Relaxed structures: Co2Si on Ge(110)

The contact is strained to fit the semiconductor's face, in one or more orientations, and the learned potential PET-MAD chose the terminations. DFT then relaxed each cell, with the semiconductor's middle held.

A periodic cell with two interfaces (Co72Ge78Si36), relaxed in r2SCAN:
186
Lattice="4.0133 5.6757 0 -8.0266 5.6757 0 -0.0026 -2.8265 42.9064" pbc="T T T"
Ge -2.007 2.838 0
Ge 2.007 2.838 0
Ge -4.013 4.257 0
Ge 0 4.257 0
Ge -2.007 8.514 0
Ge -4.013 9.932 0
Ge 0 0 2.007
Ge -2.007 1.419 2.007
Ge -4.013 5.676 2.007
Ge 0 5.676 2.007
Ge -6.02 7.095 2.007
Ge -2.007 7.095 2.007
Ge -2.007 2.838 4.013
Ge 2.007 2.838 4.013
Ge -4.013 4.257 4.013
Ge 0 4.257 4.013
Ge -2.007 8.514 4.013
Ge -4.013 9.932 4.013
Ge 0 0 6.02
Ge -2.007 1.419 6.02
Ge -4.013 5.676 6.02
Ge 0 5.676 6.02
Ge -6.02 7.095 6.02
Ge -2.007 7.095 6.02
Ge -2.015 2.822 8.038
Ge 2.016 2.833 8.019
Ge 0.001 4.228 8.023
Ge -4.004 4.277 8.048
Ge -2.005 8.555 7.981
Ge -4.014 9.933 7.999
Ge -1.996 7.109 9.932
Ge 0.035 -0.05 10.014
Ge -1.986 1.369 10.036
Ge -0.033 5.645 10.026
Ge -6.017 7.097 10.017
Ge -4.007 5.668 10.095
Ge -3.848 9.769 11.967
Ge -1.716 8.135 12.143
Ge -1.516 2.385 12.202
Ge 1.841 2.561 12.182
Ge -0.745 4.838 12.249
Ge -4.155 4.532 12.319
Co 0.214 3.124 13.786
Co -2.3 3.951 13.836
Co -6.219 4.287 13.784
Co 2.813 3.888 13.911
Co -1.441 6.467 13.869
Si 0.115 0.131 14.053
Si -3.949 2.435 14.12
Si 0.745 5.41 14.107
Co -6.001 7.045 14.133
Co -1.771 1.349 14.152
Co -4.032 5.777 14.22
Si -3.423 7.958 14.151
Si 1.538 3.077 15.839
Co -3.956 3.953 15.846
Co -0.483 4.665 15.816
Co 0.084 1.294 15.933
Si -1.707 2.749 15.893
Si -5.729 5.489 15.872
Si -2.464 5.804 15.863
Co -1.87 8.152 15.854
Co -3.666 9.89 15.91
Co 2.166 5.311 15.978
Co 0.361 6.982 16
Co -4.528 7.553 16.011
Co -2.149 4.077 17.749
Co -3.92 5.807 17.73
Co -1.346 6.408 17.738
Si -0.12 -0.105 17.754
Co -1.845 1.438 17.759
Si -4.132 2.718 17.77
Co 0.096 3.002 17.756
Co 2.687 3.577 17.765
Co -5.843 4.258 17.751
Si 0.689 5.283 17.763
Co -6.167 6.904 17.777
Si -3.276 8.152 17.768
Co 0.035 1.192 19.603
Co -3.652 1.364 19.601
Si -1.677 2.739 19.609
Si 1.521 2.962 19.607
Co -3.947 4.008 19.608
Co -7.65 4.22 19.602
Co -0.469 4.712 19.618
Co 2.137 5.291 19.604
Si -5.657 5.561 19.601
Si -2.504 5.821 19.603
Co -4.467 7.547 19.594
Co -1.871 8.132 19.61
Co 1.858 1.234 21.442
Si -0.119 -0.124 21.451
Co -1.84 1.43 21.453
Si -4.131 2.714 21.459
Co 0.088 2.991 21.458
Co 2.686 3.576 21.452
Co -2.155 4.073 21.467
Co -5.852 4.267 21.456
Si 0.707 5.314 21.459
Co -3.925 5.829 21.451
Co -1.328 6.414 21.457
Si -3.305 8.152 21.451
Co 0.066 1.172 23.301
Co -3.637 1.383 23.309
Si -1.645 2.724 23.308
Si 1.51 2.983 23.307
Co -3.977 4.03 23.307
Co -7.665 4.203 23.308
Co -0.454 4.71 23.315
Co 2.142 5.295 23.299
Si -5.689 5.578 23.3
Si -2.493 5.801 23.304
Co -4.481 7.55 23.291
Co -1.876 8.13 23.306
Si -0.117 -0.118 25.138
Co -2.153 4.067 25.133
Co -5.858 4.277 25.15
Si 0.738 5.316 25.141
Co -1.326 6.417 25.146
Si -3.326 8.122 25.147
Co 1.866 1.242 25.158
Co -1.829 1.422 25.16
Si -4.132 2.735 25.156
Co 0.094 2.97 25.176
Co 2.667 3.574 25.171
Co -3.916 5.842 25.154
Co -5.861 2.477 26.931
Co -7.665 4.148 26.908
Co -0.513 4.714 26.897
Co -3.666 1.38 27.002
Si -1.716 2.652 27.039
Si 1.547 2.978 27.047
Co -3.929 4.136 26.977
Si -5.722 5.59 27.015
Co -1.868 -0.355 27.057
Co 0.063 1.121 27.06
Si -2.473 5.918 27.072
Co -4.501 7.508 27.093
Co -0.021 2.942 28.691
Si 0.062 -0.397 28.786
Co -5.785 4.192 28.757
Co -1.987 4.215 28.777
Si 0.589 5.125 28.758
Si -3.27 8.253 28.801
Si -3.898 2.977 28.858
Co 2.572 3.636 29.041
Co -1.202 6.735 29.001
Co 1.711 1.118 29.075
Co -2.215 1.453 29.133
Co -3.8 5.969 29.125
Ge -0.145 1.698 30.594
Ge -5.531 5.229 30.706
Ge -2.172 5.405 30.728
Ge -4.76 7.683 30.659
Ge -1.714 -0.372 30.767
Ge -3.852 1.262 30.948
Ge 0.003 2.841 32.814
Ge -3.982 2.8 32.895
Ge -6.003 4.217 32.873
Ge -2.007 4.27 32.893
Ge -4.051 8.495 32.88
Ge 2.012 4.283 32.978
Ge -2.01 0.054 34.927
Ge -4.018 1.432 34.909
Ge 0.007 1.45 34.859
Ge -6.029 5.673 34.869
Ge -2 5.682 34.889
Ge -4.013 7.078 34.884
Ge -4.016 2.849 36.886
Ge -0.003 2.849 36.886
Ge -6.023 4.268 36.886
Ge -2.009 4.268 36.886
Ge 2.004 4.268 36.886
Ge -4.016 8.525 36.886
Ge -2.009 0.011 38.893
Ge -4.016 1.43 38.893
Ge -0.003 1.43 38.893
Ge -6.023 5.687 38.893
Ge -2.009 5.687 38.893
Ge -4.016 7.106 38.893
Ge -4.016 2.849 40.9
Ge -0.003 2.849 40.9
Ge -6.023 4.268 40.9
Ge -2.009 4.268 40.9
Ge 2.004 4.268 40.9
Ge -4.016 8.525 40.9

A periodic cell with two interfaces (Co72Ge112Si36), relaxed in r2SCAN:
220
Lattice="8.0266 0 0 0 11.3513 0 1.1287 -4.5762 40.3865" pbc="T T T"
Ge 2.007 2.838 0
Ge 6.02 2.838 0
Ge 0 4.257 0
Ge 4.013 4.257 0
Ge 2.007 8.514 0
Ge 6.02 8.514 0
Ge 0 9.932 0
Ge 4.013 9.932 0
Ge 4.013 0 2.007
Ge 8.027 0 2.007
Ge 2.007 1.419 2.007
Ge 6.02 1.419 2.007
Ge 4.013 5.676 2.007
Ge 8.027 5.676 2.007
Ge 2.007 7.095 2.007
Ge 6.02 7.095 2.007
Ge 2.007 2.838 4.013
Ge 6.02 2.838 4.013
Ge 4.013 4.257 4.013
Ge 8.027 4.257 4.013
Ge 2.007 8.514 4.013
Ge 6.02 8.514 4.013
Ge 4.013 9.932 4.013
Ge 8.027 9.932 4.013
Ge 4.013 0 6.02
Ge 8.027 0 6.02
Ge 2.007 1.419 6.02
Ge 6.02 1.419 6.02
Ge 4.013 5.676 6.02
Ge 8.027 5.676 6.02
Ge 2.007 7.095 6.02
Ge 6.02 7.095 6.02
Ge 4.055 4.167 7.935
Ge 2.039 8.625 7.924
Ge 2.03 2.824 8.047
Ge 8.022 4.185 8.007
Ge 8.055 9.991 8.036
Ge 6.048 2.757 8.062
Ge 6.082 8.541 8.056
Ge 4.068 9.978 8.058
Ge 1.949 7.053 9.725
Ge 3.974 5.694 9.782
Ge 8.171 0.081 10.021
Ge 8.075 5.566 10.044
Ge 6.049 7.001 10.002
Ge 4.038 0.091 10.06
Ge 6.081 1.45 10.169
Ge 2.057 1.605 10.199
Ge 6.493 8.789 11.897
Ge 2.244 7.739 12.001
Ge 4.195 9.951 12
Ge 4.55 5.034 12.071
Ge 0.759 -0.985 12.152
Ge 5.632 2.708 12.284
Co 6.598 6.303 12.284
Ge 0.744 5.42 12.447
Ge 1.406 2.09 12.657
Co 4.417 7.694 12.8
Co 2.772 5.787 13.493
Co 2.473 9.518 13.516
Si 6.889 4.437 13.86
Co 0.87 7.472 13.915
Si 6.367 0.17 14.025
Co 1.163 0.277 14.041
Co 7.372 2.202 13.952
Co 7.555 9.607 13.998
Co 1.228 3.88 14.096
Si 6.432 7.605 14.118
Co 4.994 9.711 14.218
Co 4.862 1.877 14.291
Co 5.119 5.772 14.306
Si 3.351 0.162 14.527
Si 3.481 3.808 14.463
Si 3.242 7.662 14.713
Si 1.153 5.813 15.442
Si 1.188 9.589 15.517
Si 1.055 2.05 15.558
Co 7.639 0.142 15.915
Co 7.622 3.925 15.945
Co 3.418 -1.797 16.046
Co 7.634 7.76 15.969
Co 3.404 2.04 16.119
Si 6.3 2.026 16.118
Co 5.026 3.908 16.145
Co 3.449 5.816 16.072
Co 5.083 7.707 16.105
Si 6.31 -1.728 16.193
Co 5.01 0.123 16.164
Si 6.317 5.795 16.284
Co 1.947 0.159 16.596
Co 1.945 3.932 16.593
Co 1.861 7.682 16.65
Co 8.221 5.824 17.526
Co 8.171 -1.755 17.59
Co 8.101 2.028 17.626
Co 4.973 -1.764 18.04
Co 5.021 2.029 18.027
Si 3.741 3.911 18.032
Si 3.723 7.708 17.989
Si 3.726 0.144 18.056
Co 6.603 0.115 18.125
Co 6.601 3.965 18.149
Co 4.951 5.819 18.079
Co 6.589 7.69 18.139
Co 2.424 -1.753 18.328
Co 2.418 2.037 18.34
Co 2.452 5.812 18.35
Si 0.839 0.143 18.686
Si 0.83 3.931 18.669
Si 0.799 7.698 18.718
Si 6.613 -1.767 19.621
Si 6.639 2.042 19.641
Si 6.655 5.825 19.6
Co 5.041 0.138 19.934
Co 5.012 7.715 19.945
Co 5.027 3.921 19.965
Co 0.855 -1.756 20.179
Si 3.732 -1.749 20.227
Si 3.737 2.027 20.242
Co 0.864 2.054 20.172
Co 2.505 3.919 20.212
Co 0.868 5.801 20.151
Co 2.486 7.708 20.24
Co 2.477 0.146 20.255
Si 3.74 5.82 20.302
Co 7.328 0.122 20.707
Co 7.284 3.943 20.774
Co 7.285 7.713 20.75
Co 5.503 -1.737 21.727
Co 5.522 2.01 21.687
Co 5.599 5.824 21.658
Si 1.177 3.921 22.02
Co 2.44 -1.751 22.134
Si 1.144 0.124 22.122
Si 1.147 7.74 22.083
Co 4.06 0.13 22.158
Co 2.451 2.016 22.172
Co 3.968 3.942 22.214
Co 2.395 5.848 22.163
Co 4.065 7.698 22.241
Co 7.852 -1.766 22.439
Co 7.861 2.001 22.358
Co 7.894 5.874 22.38
Si 6.396 0.16 22.791
Si 6.143 3.915 22.78
Si 6.292 7.689 22.871
Si 4.168 5.801 23.611
Si 4.036 -1.683 23.823
Si 4.083 1.932 23.785
Co 2.556 0.099 23.987
Co 2.406 3.94 24.032
Co 7.951 3.905 24.021
Co 2.493 7.762 24.025
Co 6.268 2.001 24.248
Si 1.232 -1.747 24.279
Co 6.234 -1.629 24.266
Si 1.121 2.094 24.255
Co 6.413 5.709 24.281
Si 1.075 5.772 24.299
Co 8.079 0.154 24.366
Co 7.97 7.74 24.405
Co 4.695 3.912 24.833
Co 4.853 7.687 24.842
Ge 5.989 0.218 25.635
Co 3.009 5.791 25.554
Ge 6.731 3.535 25.924
Ge 2.011 0.72 26.144
Ge 6.638 -2.85 26.176
Ge 2.994 3.096 26.2
Ge 5.212 5.89 26.292
Ge 3.136 8.14 26.338
Ge 0.991 6.958 26.48
Ge 5.22 -0.191 28.108
Ge 1.207 -0.388 28.226
Ge 3.269 -1.731 28.305
Ge 7.123 -1.736 28.332
Ge 7.11 3.856 28.374
Ge 0.963 5.424 28.432
Ge 3.011 4.058 28.453
Ge 5.142 5.276 28.614
Ge 5.121 1.102 30.247
Ge 3.15 -3.133 30.345
Ge 1.146 1.008 30.294
Ge 7.177 2.422 30.343
Ge 3.089 2.499 30.341
Ge 7.158 -3.098 30.385
Ge 1.113 6.832 30.408
Ge 5.16 6.841 30.448
Ge 5.121 -0.287 32.316
Ge 7.165 3.911 32.33
Ge 3.138 -1.733 32.362
Ge 7.13 -1.697 32.382
Ge 1.132 -0.327 32.358
Ge 3.133 3.921 32.353
Ge 5.153 5.335 32.378
Ge 1.133 5.355 32.368
Ge 3.135 -3.157 34.367
Ge 7.149 -3.157 34.367
Ge 1.129 1.1 34.367
Ge 5.142 1.1 34.367
Ge 3.135 2.518 34.367
Ge 7.149 2.518 34.367
Ge 1.129 6.775 34.367
Ge 5.142 6.775 34.367
Ge 3.135 -1.738 36.373
Ge 7.149 -1.738 36.373
Ge 1.129 -0.319 36.373
Ge 5.142 -0.319 36.373
Ge 3.135 3.937 36.373
Ge 7.149 3.937 36.373
Ge 1.129 5.356 36.373
Ge 5.142 5.356 36.373
Ge 3.135 -3.157 38.38
Ge 7.149 -3.157 38.38
Ge 1.129 1.1 38.38
Ge 5.142 1.1 38.38
Ge 3.135 2.518 38.38
Ge 7.149 2.518 38.38
Ge 1.129 6.775 38.38
Ge 5.142 6.775 38.38

A periodic cell with two interfaces (Co83Ge77Si42), relaxed in r2SCAN:
202
Lattice="4.0133 5.6757 0 -8.0266 5.6757 0 3.4261 -2.1321 44.2666" pbc="T T T"
Ge -2.007 2.838 0
Ge 2.007 2.838 0
Ge -4.013 4.257 0
Ge 0 4.257 0
Ge -2.007 8.514 0
Ge -4.013 9.932 0
Ge -4.013 5.676 2.007
Ge 0 5.676 2.007
Ge 4.013 5.676 2.007
Ge -6.02 7.095 2.007
Ge -2.007 7.095 2.007
Ge 2.007 7.095 2.007
Ge -2.007 2.838 4.013
Ge 2.007 2.838 4.013
Ge -4.013 4.257 4.013
Ge 0 4.257 4.013
Ge -2.007 8.514 4.013
Ge -4.013 9.932 4.013
Ge -4.013 5.676 6.02
Ge 0 5.676 6.02
Ge 4.013 5.676 6.02
Ge -6.02 7.095 6.02
Ge -2.007 7.095 6.02
Ge 2.007 7.095 6.02
Ge -1.914 8.59 7.933
Ge -1.993 2.859 8.035
Ge 0.066 4.184 7.97
Ge -3.97 9.899 7.98
Ge 2.067 2.773 8.116
Ge -3.893 4.487 8.264
Ge -2.506 6.696 9.396
Ge -0.195 5.88 9.704
Ge 2.015 6.915 9.897
Ge 4.047 5.394 10.132
Ge 1.656 1.58 10.333
Ge -5.122 4.717 10.895
Ge -3.632 7.867 11.272
Ge -1.797 2.825 11.832
Ge -0.35 4.722 11.8
Co -3.158 9.948 12.121
Co -5.246 6.591 12.333
Co 0.991 6.627 12.299
Ge -0.897 7.979 12.634
Si 1.038 2.312 12.746
Ge -3.041 5.189 12.698
Si 2.974 5.249 12.81
Co -3.02 7.43 13.513
Co -5.11 4.449 13.583
Co 1 4.439 13.598
Co -0.965 1.683 13.661
Co 2.996 3.091 13.874
Co -1.017 5.888 13.857
Co 0.965 0.274 14.006
Co -3.001 3.067 13.957
Si -5.033 6.641 14.706
Si 0.967 6.623 14.718
Si -3.074 9.502 14.733
Si -1.063 3.831 14.841
Co 0.868 2.485 15.124
Co -3.147 5.3 15.091
Co 2.866 5.28 15.134
Co -1.149 8.125 15.094
Co -1.523 1.984 16.013
Co -5.52 4.85 15.969
Co 0.523 4.86 15.999
Co -3.517 7.687 15.961
Si 0.369 0.685 16.333
Si -3.644 3.519 16.319
Si 2.406 3.499 16.33
Si -1.635 6.348 16.317
Co 2.362 1.391 17.129
Co -1.654 4.24 17.146
Co 4.379 4.241 17.139
Co 0.349 7.078 17.141
Co 0.352 2.823 17.53
Co -3.664 5.661 17.517
Co 2.36 5.657 17.548
Co -1.654 8.495 17.514
Si -5.65 4.935 18.339
Si 0.361 4.943 18.348
Si -3.65 7.782 18.319
Si -1.639 2.102 18.36
Co 0.495 0.596 18.685
Co -3.524 3.433 18.677
Co 2.495 3.431 18.684
Co -1.521 6.275 18.679
Co 2.866 1.05 19.556
Co -1.157 3.891 19.573
Co 4.868 3.88 19.563
Co 0.845 6.728 19.571
Si 0.984 2.375 19.916
Si -3.036 5.217 19.906
Si 2.996 5.209 19.917
Si -1.031 8.057 19.906
Co -1.009 1.654 20.717
Co -5.025 4.497 20.719
Co 1 4.495 20.717
Co -3.02 7.334 20.72
Co 0.999 0.238 21.111
Co -3.019 3.078 21.116
Co 3.003 3.075 21.113
Co -1.014 5.915 21.118
Si 2.984 0.962 21.923
Si -1.012 3.786 21.914
Si 4.989 3.8 21.927
Si 0.992 6.626 21.916
Co 0.866 2.457 22.274
Co -3.169 5.313 22.264
Co 2.875 5.297 22.274
Co -1.164 8.15 22.262
Co -1.507 2.008 23.146
Co 0.499 4.847 23.144
Co -5.54 4.862 23.157
Co -3.534 7.698 23.159
Si 0.367 0.684 23.515
Si -3.666 3.535 23.485
Si 2.373 3.521 23.509
Si -1.657 6.373 23.49
Co 2.356 1.408 24.329
Co -1.664 4.246 24.274
Co 4.36 4.243 24.324
Co 0.344 7.086 24.275
Co 0.354 2.823 24.701
Co -3.672 5.667 24.697
Co 2.359 5.655 24.701
Co -1.665 8.509 24.696
Si -1.641 2.1 25.497
Si -5.658 4.947 25.526
Si 0.356 4.948 25.487
Si -3.641 7.775 25.535
Co -3.523 3.441 25.836
Co -1.53 6.278 25.844
Co 0.49 0.591 25.883
Co 2.503 3.431 25.885
Co -1.158 3.889 26.693
Co 0.833 6.736 26.689
Co 2.872 1.047 26.77
Co 4.887 3.874 26.77
Si 0.977 2.373 27.103
Si -3.052 5.233 27.087
Si 3.012 5.196 27.123
Si -1.057 8.081 27.062
Co -1.024 1.642 27.859
Co 0.995 4.505 27.857
Co -5.026 4.522 27.972
Co -3.024 7.333 27.989
Co -3.013 3.095 28.23
Co -1.025 5.906 28.244
Co 2.986 3.063 28.344
Co 1.008 0.243 28.356
Si -1.027 3.771 28.968
Si 0.975 6.632 28.959
Si 3.031 0.952 29.128
Si 4.988 3.778 29.095
Co -1.098 8.16 29.399
Co 0.773 2.496 29.455
Co -3.16 5.332 29.537
Co 2.812 5.33 29.488
Co 0.441 4.867 30.311
Co -1.557 1.972 30.357
Co 2.539 -0.958 30.524
Si -3.328 3.316 30.475
Si -1.31 6.207 30.488
Si 0.45 0.612 30.565
Si 2.406 3.475 30.551
Co -3.153 7.674 30.644
Ge -0.329 3.242 31.692
Ge -3.635 5.682 31.841
Ge 1.692 6.046 31.782
Ge -1.4 8.475 31.911
Ge 3.311 2.384 32.398
Ge 1.795 0.399 32.454
Ge -0.483 3.677 34.127
Ge -2.704 4.865 34.07
Ge 1.51 5.15 34.189
Ge -0.63 9.021 34.283
Ge 3.423 3.632 34.426
Ge 1.487 -0.802 34.494
Ge -0.57 2.211 36.179
Ge -2.648 6.291 36.164
Ge 1.411 0.761 36.318
Ge 3.432 2.108 36.3
Ge 1.46 6.431 36.256
Ge -0.622 7.684 36.294
Ge 1.419 -0.713 38.247
Ge -4.601 3.544 38.247
Ge -0.587 3.544 38.247
Ge 3.426 3.544 38.247
Ge -2.594 4.963 38.247
Ge 1.419 4.963 38.247
Ge 1.419 0.706 40.253
Ge -0.587 2.125 40.253
Ge 3.426 2.125 40.253
Ge -2.594 6.381 40.253
Ge 1.419 6.381 40.253
Ge -0.587 7.8 40.253
Ge 1.419 -0.713 42.26
Ge -4.601 3.544 42.26
Ge -0.587 3.544 42.26
Ge 3.426 3.544 42.26
Ge -2.594 4.963 42.26
Ge 1.419 4.963 42.26
